Relaxed crystal structures

La2ScGaO6 (P21/c), relaxed in r2SCANh:
{"group": "P2_1/n", "cell": {"a": 5.589, "b": 5.632, "c": 7.931, "beta": 90.23}, "sites": [["La", "4e", 0.9916, 0.0343, 0.2507], ["Ga", "2b", 0.5, 0, 0], ["Sc", "2c", 0, 0.5, 0], ["O", "4e", 0.0825, 0.4809, 0.256], ["O", "4e", 0.7074, 0.2814, 0.0442], ["O", "4e", 0.7207, 0.2918, 0.4561]]}

LaY2GaO6 (Cmc21), relaxed in r2SCANh:
{"group": "Cmc2_1", "cell": {"a": 8.9, "b": 11.471, "c": 5.485}, "sites": [["Y", "8b", 0.1924, 0.1041, 0.42], ["La", "4a", 0, 0.3892, 0.3862], ["Ga", "4a", 0, 0.1866, 0.9539], ["O", "8b", 0.3319, 0.0091, 0.1574], ["O", "8b", 0.1623, 0.2566, 0.1102], ["O", "4a", 0, 0.0425, 0.1096], ["O", "4a", 0, 0.2014, 0.6203]]}

La2ScGaO6 (R-3), relaxed in r2SCAN:
{"group": "R-3", "cell": {"a": 5.65, "c": 13.575}, "sites": [["La", "6c", 0, 0, 0.2477], ["Ga", "3a", 0, 0, 0], ["Sc", "3b", 0, 0, 0.5], ["O", "18f", 0.5804, 0.0101, 0.2509]]}
